Relaxed structures: P-421m BaSe3(001) on Fm-3m LiCl(100)

1 cell of BaSe3(001) on 4 of LiCl(100), with [100] along [011]; the film is strained by −1.6% and −1.6% in the plane and +1.4% along its normal. The learned potential PET-MAD placed the film on the substrate, for up to three pairs of terminations. DFT then relaxed up to 6 Å on each side of the interface, with the rest of the substrate held and the rest of the film rigid, and the same atoms of each slab alone.

The interface (12 Ba, 32 Cl, 32 Li and 36 Se atoms), relaxed in r2SCAN+rVV10:
112
Lattice="7.1879 0 0 0 7.1879 0 0 0 60.48" pbc="T T F"
Cl 0.003 3.591 7.183
Cl 3.597 3.591 7.183
Cl 0.003 7.185 7.183
Cl 3.597 7.185 7.183
Li 1.8 1.8 7.359
Li 5.394 1.8 7.359
Li 1.8 5.394 7.359
Li 5.394 5.394 7.359
Li 0.009 0.006 9.724
Li 3.603 0.006 9.724
Li 0.009 3.6 9.724
Li 3.603 3.6 9.724
Cl 1.797 1.794 9.79
Cl 5.391 1.794 9.79
Cl 1.797 5.388 9.79
Cl 5.391 5.388 9.79
Cl 0 0 12.308
Cl 3.594 0 12.308
Li 1.797 1.797 12.308
Li 5.391 1.797 12.308
Cl 0 3.594 12.308
Cl 3.594 3.594 12.308
Li 1.797 5.391 12.308
Li 5.391 5.391 12.308
Li 0 0 14.85
Li 3.594 0 14.85
Cl 1.797 1.797 14.85
Cl 5.391 1.797 14.85
Li 0 3.594 14.85
Li 3.594 3.594 14.85
Cl 1.797 5.391 14.85
Cl 5.391 5.391 14.85
Cl 0 0 17.391
Cl 3.594 0 17.391
Li 1.797 1.797 17.391
Li 5.391 1.797 17.391
Cl 0 3.594 17.391
Cl 3.594 3.594 17.391
Li 1.797 5.391 17.391
Li 5.391 5.391 17.391
Li 0 0 19.932
Li 3.594 0 19.932
Cl 1.797 1.797 19.932
Cl 5.391 1.797 19.932
Li 0 3.594 19.932
Li 3.594 3.594 19.932
Cl 1.797 5.391 19.932
Cl 5.391 5.391 19.932
Li 1.791 1.795 22.462
Li 5.388 1.8 22.512
Cl 3.607 3.609 22.466
Cl 7.173 3.609 22.453
Li 1.794 5.393 22.511
Li 5.39 5.394 22.511
Cl 3.608 7.175 22.453
Cl 7.172 7.174 22.469
Li 0.033 0.043 24.945
Li 3.585 0.002 24.853
Cl 1.789 1.792 24.91
Li 3.546 3.553 24.927
Li 7.185 3.595 24.854
Cl 5.384 1.804 25.049
Cl 1.801 5.387 25.049
Cl 5.391 5.395 25.202
Se 0.333 0.331 27.904
Se 3.161 3.159 27.92
Se 1.744 1.742 29.209
Ba 5.348 1.748 29.802
Ba 1.75 5.345 29.802
Se 5.349 5.337 30.624
Se 6.759 3.927 31.895
Se 3.936 6.748 31.891
Se 0.359 0.349 32.104
Se 3.143 3.137 32.1
Se 1.751 1.745 33.434
Ba 5.345 1.742 34.142
Ba 1.752 5.337 34.145
Se 5.346 5.339 34.901
Se 6.734 3.924 36.222
Se 3.955 6.752 36.22
Se 0.338 0.354 36.353
Se 3.167 3.133 36.354
Se 1.752 1.745 37.675
Ba 5.345 1.742 38.431
Ba 1.752 5.337 38.434
Se 5.346 5.339 39.19
Se 6.734 3.924 40.511
Se 3.955 6.752 40.509
Se 0.338 0.354 40.642
Se 3.167 3.133 40.643
Se 1.752 1.745 41.964
Ba 5.345 1.742 42.72
Ba 1.752 5.337 42.723
Se 5.346 5.339 43.479
Se 6.734 3.924 44.8
Se 3.955 6.752 44.798
Se 0.338 0.354 44.931
Se 3.167 3.133 44.932
Se 1.752 1.745 46.253
Ba 5.345 1.742 47.01
Ba 1.752 5.337 47.012
Se 5.346 5.339 47.768
Se 6.755 3.926 49.074
Se 3.93 6.748 49.069
Se 0.324 0.313 49.225
Se 3.176 3.17 49.221
Se 1.746 1.749 50.466
Ba 5.339 1.737 51.337
Ba 1.744 5.339 51.342
Se 5.343 5.328 51.934
Se 6.708 3.961 53.309
Se 3.981 6.696 53.309

The strained slab of P-421m BaSe3(001) alone (12 Ba and 36 Se atoms), relaxed in r2SCAN+rVV10:
48
Lattice="7.1879 0 0 0 7.1879 0 0 0 40.32" pbc="T T F"
Se 0.382 0.374 7.443
Se 3.112 3.103 7.446
Se 1.747 1.738 8.827
Ba 5.346 1.742 9.376
Ba 1.752 5.337 9.374
Se 5.348 5.334 10.21
Se 6.758 3.922 11.478
Se 3.935 6.743 11.477
Se 0.359 0.344 11.685
Se 3.144 3.133 11.683
Se 1.751 1.74 13.016
Ba 5.345 1.736 13.729
Ba 1.752 5.331 13.731
Se 5.346 5.333 14.487
Se 6.734 3.918 15.808
Se 3.955 6.746 15.806
Se 0.338 0.348 15.939
Se 3.167 3.127 15.94
Se 1.752 1.739 17.261
Ba 5.345 1.736 18.018
Ba 1.752 5.331 18.02
Se 5.346 5.333 18.776
Se 6.734 3.918 20.097
Se 3.955 6.746 20.096
Se 0.338 0.348 20.229
Se 3.167 3.127 20.229
Se 1.752 1.739 21.55
Ba 5.345 1.736 22.307
Ba 1.752 5.331 22.309
Se 5.346 5.333 23.065
Se 6.734 3.918 24.386
Se 3.955 6.746 24.385
Se 0.338 0.348 24.518
Se 3.167 3.127 24.518
Se 1.752 1.739 25.839
Ba 5.345 1.736 26.596
Ba 1.752 5.331 26.598
Se 5.346 5.333 27.354
Se 6.755 3.919 28.66
Se 3.93 6.742 28.656
Se 0.324 0.307 28.811
Se 3.176 3.164 28.807
Se 1.746 1.743 30.053
Ba 5.339 1.731 30.923
Ba 1.744 5.332 30.928
Se 5.343 5.322 31.52
Se 6.708 3.955 32.896
Se 3.981 6.69 32.895
